Relaxed structures: F-43m AgI(100) on I41/amd Mg2NF(001)

4 cells of AgI(100) on 5 of Mg2NF(001), with [01-1] along [120]; the film is strained by +0.9% and +0.9% in the plane and −1.7% along its normal. The learned potential PET-MAD placed the film on the substrate, for up to three pairs of terminations. DFT then relaxed up to 6 Å on each side of the interface, with the rest of the substrate held and the rest of the film rigid, and the same atoms of each slab alone.

The interface (24 Ag, 40 F, 24 I, 80 Mg and 40 N atoms), relaxed in r2SCAN+rVV10:
208
Lattice="4.1561 8.3123 0 -8.3123 4.1561 0 0 0 50.4" pbc="T T F"
Mg -2.082 2.078 6.64
Mg -6.238 6.234 6.64
Mg -2.082 6.234 6.64
Mg 2.074 6.234 6.64
Mg -2.082 10.39 6.64
F -0.002 2.078 6.702
F -4.158 6.234 6.702
F -0.002 6.234 6.702
F -4.158 10.39 6.702
F -0.002 10.39 6.702
N -6.238 4.156 6.971
N -2.082 4.156 6.971
N 2.074 4.156 6.971
N -2.082 8.312 6.971
N 2.074 8.312 6.971
Mg -4.159 4.154 7.229
Mg -0.003 4.154 7.229
Mg -4.159 8.31 7.229
Mg -0.003 8.31 7.229
Mg 4.153 8.31 7.229
Mg -6.236 4.155 9.068
Mg -2.08 4.155 9.068
Mg 2.076 4.155 9.068
Mg -2.08 8.312 9.068
Mg 2.076 8.312 9.068
N -4.158 4.156 9.444
N -0.002 4.156 9.444
N -4.158 8.312 9.444
N -0.001 8.312 9.444
N 4.155 8.312 9.444
F -2.08 2.076 9.5
F -6.236 6.233 9.5
F -2.079 6.233 9.5
F 2.077 6.233 9.5
F -2.08 10.389 9.5
Mg -0.002 2.077 9.833
Mg -4.158 6.234 9.833
Mg -0.002 6.233 9.833
Mg -4.158 10.39 9.833
Mg -0.002 10.39 9.833
Mg 0 0 11.575
Mg -4.156 4.156 11.575
Mg 0 4.156 11.575
Mg -4.156 8.312 11.575
Mg 0 8.312 11.575
N -4.156 2.078 11.944
N 0 2.078 11.944
F -6.234 4.156 11.944
F -2.078 4.156 11.944
F 2.078 4.156 11.944
N -4.156 6.234 11.944
N 0 6.234 11.944
F -2.078 8.312 11.944
F 2.078 8.312 11.944
N -4.156 10.39 11.944
Mg -2.078 2.078 12.312
Mg -6.234 6.234 12.312
Mg -2.078 6.234 12.312
Mg 2.078 6.234 12.312
Mg -2.078 10.39 12.312
Mg -4.156 2.078 14.071
Mg 0 2.078 14.071
Mg -4.156 6.234 14.071
Mg 0 6.234 14.071
Mg -4.156 10.39 14.071
F 0 0 14.44
N -2.078 2.078 14.44
F -4.156 4.156 14.44
F 0 4.156 14.44
N -6.234 6.234 14.44
N -2.078 6.234 14.44
N 2.078 6.234 14.44
F -4.156 8.312 14.44
F 0 8.312 14.44
N -2.078 10.39 14.44
Mg -6.234 4.156 14.809
Mg -2.078 4.156 14.809
Mg 2.078 4.156 14.809
Mg -2.078 8.312 14.809
Mg 2.078 8.312 14.809
Mg -2.078 2.078 16.568
Mg -6.234 6.234 16.568
Mg -2.078 6.234 16.568
Mg 2.078 6.234 16.568
Mg -2.078 10.39 16.568
F -4.156 2.078 16.937
F 0 2.078 16.937
N -6.234 4.156 16.937
N -2.078 4.156 16.937
N 2.078 4.156 16.937
F -4.156 6.234 16.937
F 0 6.234 16.937
N -2.078 8.312 16.937
N 2.078 8.312 16.937
F -4.156 10.39 16.937
Mg 0 0 17.306
Mg -4.156 4.156 17.306
Mg 0 4.156 17.306
Mg -4.156 8.312 17.306
Mg 0 8.312 17.306
Mg -6.234 4.156 19.065
Mg -2.078 4.156 19.065
Mg 2.078 4.156 19.065
Mg -2.078 8.312 19.065
Mg 2.078 8.312 19.065
N 0 0 19.433
F -2.078 2.078 19.433
N -4.156 4.156 19.433
N 0 4.156 19.433
F -6.234 6.234 19.433
F -2.078 6.234 19.433
F 2.078 6.234 19.433
N -4.156 8.312 19.433
N 0 8.312 19.433
F -2.078 10.39 19.433
Mg -4.156 2.078 19.802
Mg 0 2.078 19.802
Mg -4.156 6.234 19.802
Mg 0 6.234 19.802
Mg -4.156 10.39 19.802
Mg -4.164 4.171 21.547
Mg -0.001 4.156 21.54
Mg -4.149 8.297 21.545
Mg -8.307 4.156 21.611
Mg -0.006 8.312 21.61
F -6.248 4.149 21.844
F -2.065 8.32 21.839
N -4.136 2.1 21.933
N -0.026 2.095 21.936
F -2.077 4.175 21.881
N -4.157 6.235 21.927
N 0.025 6.218 21.935
F -6.237 8.293 21.877
N -4.178 10.367 21.933
F 2.078 8.312 22.238
Mg -2.08 2.166 22.29
Mg 2.079 6.147 22.289
Mg -6.234 6.228 22.299
Mg -2.08 6.242 22.299
Mg -2.079 10.389 22.28
Mg -4.191 2.127 24.094
Mg 0.024 2.108 24.112
Mg -4.156 6.236 24.117
Mg -0.026 6.206 24.11
Mg -4.122 10.339 24.095
F 0.04 8.319 24.199
F 4.116 8.306 24.196
N -6.239 6.194 24.382
N -2.074 6.277 24.381
Mg 2.078 8.312 24.366
N -2.079 10.39 24.384
N -2.074 2.126 24.455
N 2.072 6.185 24.453
F -4.151 4.16 24.578
F -0.002 4.157 24.639
F -4.163 8.309 24.598
Mg -6.263 4.148 24.801
Mg -2.049 8.321 24.81
Mg -2.083 4.268 24.907
Mg -6.233 8.202 24.909
Ag -2.444 1.735 26.616
Ag 2.421 6.572 26.616
I -0.49 8.626 27.674
I -3.731 12.2 27.674
I -2.395 4.495 27.803
I -6.005 7.989 27.812
Ag 2.043 8.304 28.971
Ag -4.176 6.262 29.157
Ag -2.1 10.42 29.216
Ag -0.049 4.155 29.367
I -1.134 1.988 30.842
I -5.226 4.198 30.841
I 1.031 6.331 30.84
I -3.159 8.335 30.839
Ag -3.161 3.134 32.437
Ag -7.317 5.212 32.437
Ag -1.083 7.29 32.437
Ag -5.239 9.368 32.437
I -2.122 5.212 34.038
I -6.278 7.29 34.038
I -0.044 9.368 34.038
I -4.2 11.446 34.038
Ag -0.044 4.173 35.639
Ag -4.2 6.251 35.639
Ag 2.034 8.329 35.639
Ag -2.122 10.407 35.639
I -1.083 2.095 37.24
I -5.239 4.173 37.24
I 0.995 6.251 37.24
I -3.161 8.329 37.24
Ag -3.161 3.134 38.841
Ag -7.317 5.212 38.841
Ag -1.083 7.29 38.841
Ag -5.239 9.368 38.841
I -2.118 5.224 40.464
I -6.286 7.281 40.471
I -0.052 9.359 40.471
I -4.196 11.459 40.464
Ag -0.058 4.173 42.171
Ag -4.214 6.223 42.169
Ag 2.021 8.301 42.169
Ag -2.135 10.407 42.171
Ag -7.33 5.147 43.137
Ag -1.096 7.225 43.137
I -1.334 2.202 43.749
I -3.412 8.436 43.749
I -4.972 4.023 43.774
I 1.262 6.101 43.774

The strained slab of F-43m AgI(100) alone (24 Ag and 24 I atoms), relaxed in r2SCAN+rVV10:
48
Lattice="4.1561 8.3123 0 -8.3123 4.1561 0 0 0 30.24" pbc="T T F"
I -1.816 5.355 7.03
I -6.203 6.96 7.026
I -0.421 9.185 7.022
I -4.272 11.848 7.021
Ag -3.216 3.124 7.562
Ag -5.304 9.431 7.571
Ag 0.353 4.331 8.606
Ag -4.113 5.788 8.604
Ag 1.881 8.775 8.584
Ag -2.602 10.223 8.589
I -0.989 2.327 10.279
I -5.374 3.901 10.281
I 1.113 6.484 10.277
I -3.309 8.077 10.28
Ag -3.176 3.122 11.882
Ag -7.332 5.2 11.882
Ag -1.097 7.278 11.882
Ag -5.254 9.356 11.882
I -2.137 5.2 13.483
I -6.293 7.278 13.483
I -0.058 9.356 13.483
I -4.215 11.434 13.483
Ag -0.059 4.161 15.084
Ag -4.215 6.239 15.084
Ag 2.02 8.317 15.084
Ag -2.137 10.395 15.084
I -1.097 2.083 16.685
I -5.254 4.161 16.685
I 0.981 6.239 16.685
I -3.176 8.317 16.685
Ag -3.176 3.122 18.286
Ag -7.332 5.2 18.286
Ag -1.097 7.278 18.286
Ag -5.254 9.356 18.286
I -2.133 5.213 19.909
I -6.3 7.269 19.916
I -0.066 9.347 19.916
I -4.211 11.447 19.909
Ag -0.072 4.161 21.616
Ag -4.228 6.211 21.614
Ag 2.006 8.289 21.614
Ag -2.15 10.395 21.616
Ag -7.345 5.136 22.582
Ag -1.11 7.213 22.582
I -1.348 2.19 23.194
I -4.987 4.011 23.219
I 1.247 6.089 23.219
I -3.426 8.424 23.194

The interface (24 Ag, 40 F, 24 I, 80 Mg and 40 N atoms), relaxed in r2SCAN+rVV10:
208
Lattice="4.1561 8.3123 0 -8.3123 4.1561 0 0 0 56" pbc="T T F"
Mg -2.082 2.078 7.491
Mg -6.238 6.234 7.491
Mg -2.082 6.234 7.491
Mg 2.074 6.234 7.491
Mg -2.082 10.39 7.491
F -0.002 2.078 7.553
F -4.158 6.234 7.553
F -0.002 6.234 7.553
F -4.158 10.39 7.553
F -0.002 10.39 7.553
N -6.238 4.156 7.822
N -2.082 4.156 7.822
N 2.074 4.156 7.822
N -2.082 8.312 7.822
N 2.074 8.312 7.822
Mg -4.159 4.154 8.079
Mg -0.003 4.154 8.079
Mg -4.159 8.31 8.079
Mg -0.003 8.31 8.079
Mg 4.153 8.31 8.079
Mg -6.236 4.155 9.918
Mg -2.08 4.155 9.918
Mg 2.076 4.155 9.918
Mg -2.08 8.312 9.918
Mg 2.076 8.312 9.918
N -4.158 4.156 10.294
N -0.002 4.156 10.294
N -4.158 8.312 10.294
N -0.001 8.312 10.294
N 4.155 8.312 10.294
F -2.08 2.076 10.351
F -6.236 6.233 10.351
F -2.079 6.233 10.351
F 2.077 6.233 10.351
F -2.08 10.389 10.351
Mg -0.002 2.077 10.683
Mg -4.158 6.234 10.683
Mg -0.002 6.233 10.683
Mg -4.158 10.39 10.683
Mg -0.002 10.39 10.683
Mg 0 0 12.426
Mg -4.156 4.156 12.426
Mg 0 4.156 12.426
Mg -4.156 8.312 12.426
Mg 0 8.312 12.426
N -4.156 2.078 12.794
N 0 2.078 12.794
F -6.234 4.156 12.794
F -2.078 4.156 12.794
F 2.078 4.156 12.794
N -4.156 6.234 12.794
N 0 6.234 12.794
F -2.078 8.312 12.794
F 2.078 8.312 12.794
N -4.156 10.39 12.794
Mg -2.078 2.078 13.163
Mg -6.234 6.234 13.163
Mg -2.078 6.234 13.163
Mg 2.078 6.234 13.163
Mg -2.078 10.39 13.163
Mg -4.156 2.078 14.922
Mg 0 2.078 14.922
Mg -4.156 6.234 14.922
Mg 0 6.234 14.922
Mg -4.156 10.39 14.922
F 0 0 15.291
N -2.078 2.078 15.291
F -4.156 4.156 15.291
F 0 4.156 15.291
N -6.234 6.234 15.291
N -2.078 6.234 15.291
N 2.078 6.234 15.291
F -4.156 8.312 15.291
F 0 8.312 15.291
N -2.078 10.39 15.291
Mg -6.234 4.156 15.66
Mg -2.078 4.156 15.66
Mg 2.078 4.156 15.66
Mg -2.078 8.312 15.66
Mg 2.078 8.312 15.66
Mg -2.078 2.078 17.419
Mg -6.234 6.234 17.419
Mg -2.078 6.234 17.419
Mg 2.078 6.234 17.419
Mg -2.078 10.39 17.419
F -4.156 2.078 17.788
F 0 2.078 17.788
N -6.234 4.156 17.788
N -2.078 4.156 17.788
N 2.078 4.156 17.788
F -4.156 6.234 17.788
F 0 6.234 17.788
N -2.078 8.312 17.788
N 2.078 8.312 17.788
F -4.156 10.39 17.788
Mg 0 0 18.156
Mg -4.156 4.156 18.156
Mg 0 4.156 18.156
Mg -4.156 8.312 18.156
Mg 0 8.312 18.156
Mg -6.234 4.156 19.915
Mg -2.078 4.156 19.915
Mg 2.078 4.156 19.915
Mg -2.078 8.312 19.915
Mg 2.078 8.312 19.915
N 0 0 20.284
F -2.078 2.078 20.284
N -4.156 4.156 20.284
N 0 4.156 20.284
F -6.234 6.234 20.284
F -2.078 6.234 20.284
F 2.078 6.234 20.284
N -4.156 8.312 20.284
N 0 8.312 20.284
F -2.078 10.39 20.284
Mg -4.156 2.078 20.653
Mg 0 2.078 20.653
Mg -4.156 6.234 20.653
Mg 0 6.234 20.653
Mg -4.156 10.39 20.653
Mg 0 0.002 22.414
Mg -4.157 4.156 22.406
Mg 0.002 4.153 22.414
Mg -4.156 8.311 22.414
Mg -0.001 8.313 22.415
F -6.235 4.156 22.746
N -4.157 2.082 22.8
N -0.001 2.077 22.794
F -2.078 4.155 22.761
N -4.156 6.231 22.798
N 0 6.235 22.79
F -6.232 8.309 22.796
F -2.078 8.312 22.803
F 2.076 8.314 22.8
N -4.156 10.389 22.791
Mg -2.078 2.084 23.169
Mg -6.235 6.224 23.17
Mg -2.078 6.224 23.155
Mg 2.079 6.233 23.157
Mg -2.078 10.402 23.16
Mg -4.155 2.087 24.999
Mg 0.001 2.075 24.986
Mg -4.16 6.224 24.997
Mg 0.005 6.231 24.974
Mg -4.159 10.393 24.978
N -2.079 2.078 25.282
N -6.234 6.233 25.28
N -2.079 6.227 25.264
N 2.079 6.232 25.268
N -2.08 10.392 25.27
F 0.001 4.154 25.392
F -0.006 8.309 25.439
F 4.151 8.312 25.395
F -4.155 4.155 25.536
F -4.15 8.311 25.46
Mg -2.074 4.148 25.63
Mg -6.233 8.311 25.576
Mg -2.078 8.31 25.564
Mg 2.076 8.309 25.576
Mg -6.237 4.165 25.667
I -0.839 5.745 28.431
I -2.932 11.344 28.503
Ag -8.058 4.463 30.6
Ag 0.671 5.274 30.635
Ag -5.581 3.02 30.756
Ag -1.996 6.37 30.796
I 0.403 2.71 31.937
I 2.516 6.854 31.98
I -3.811 4.659 32.079
I -1.706 8.82 32.084
Ag -1.708 3.539 33.634
Ag -5.979 5.678 33.626
Ag 0.386 7.688 33.616
Ag -3.858 9.808 33.629
I -2.779 1.498 35.235
I -6.935 3.576 35.235
I -0.701 5.654 35.235
I -4.857 7.732 35.235
Ag -0.701 0.459 36.836
Ag -4.857 2.537 36.836
Ag 1.377 4.615 36.836
Ag -2.779 6.693 36.836
I 0.338 2.537 38.437
I -3.818 4.615 38.437
I 2.416 6.693 38.437
I -1.74 8.771 38.437
Ag -1.74 3.576 40.038
Ag -5.896 5.654 40.038
Ag 0.338 7.732 40.038
Ag -3.818 9.81 40.038
I -2.779 1.498 41.639
I -6.935 3.576 41.639
I -0.701 5.654 41.639
I -4.857 7.732 41.639
Ag -0.693 0.437 43.235
Ag -4.872 2.539 43.239
Ag 1.362 4.617 43.239
Ag -2.771 6.671 43.235
I 0.327 2.53 44.878
I -3.826 4.613 44.891
I 2.408 6.691 44.891
I -1.751 8.764 44.878
Ag -5.529 6.404 46.249
Ag 0.705 8.482 46.249
Ag -2.108 2.829 46.254
Ag -4.186 9.063 46.254
I -2.825 1.521 48.5
I -4.903 7.755 48.5

The strained slab of F-43m AgI(100) alone (24 Ag and 24 I atoms), relaxed in r2SCAN+rVV10:
48
Lattice="4.1561 8.3123 0 -8.3123 4.1561 0 0 0 33.6" pbc="T T F"
I -0.915 5.221 6.827
I -2.994 11.441 6.827
Ag -5.479 3.21 8.928
Ag -8.092 4.528 8.916
Ag 0.753 5.291 8.933
Ag -1.864 6.604 8.924
I 0.439 2.709 10.308
I -3.722 4.783 10.305
I 2.509 6.872 10.303
I -1.649 8.944 10.312
Ag -1.739 3.551 11.912
Ag -5.889 5.635 11.91
Ag 0.338 7.716 11.908
Ag -3.83 9.791 11.911
I -2.761 1.503 13.53
I -6.917 3.581 13.53
I -0.683 5.659 13.53
I -4.839 7.737 13.53
Ag -0.683 0.464 15.131
Ag -4.839 2.542 15.131
Ag 1.395 4.62 15.131
Ag -2.761 6.698 15.131
I 0.356 2.542 16.732
I -3.8 4.62 16.732
I 2.434 6.698 16.732
I -1.722 8.776 16.732
Ag -1.722 3.581 18.333
Ag -5.878 5.659 18.333
Ag 0.356 7.737 18.333
Ag -3.8 9.815 18.333
I -2.761 1.503 19.934
I -6.917 3.581 19.934
I -0.683 5.659 19.934
I -4.839 7.737 19.934
Ag -0.674 0.442 21.53
Ag -4.854 2.544 21.534
Ag 1.38 4.622 21.534
Ag -2.753 6.676 21.53
I 0.345 2.536 23.173
I -3.808 4.618 23.186
I 2.427 6.696 23.186
I -1.733 8.77 23.173
Ag -2.09 2.835 24.549
Ag -5.511 6.409 24.544
Ag 0.723 8.487 24.544
Ag -4.168 9.069 24.549
I -2.807 1.526 26.795
I -4.885 7.761 26.795
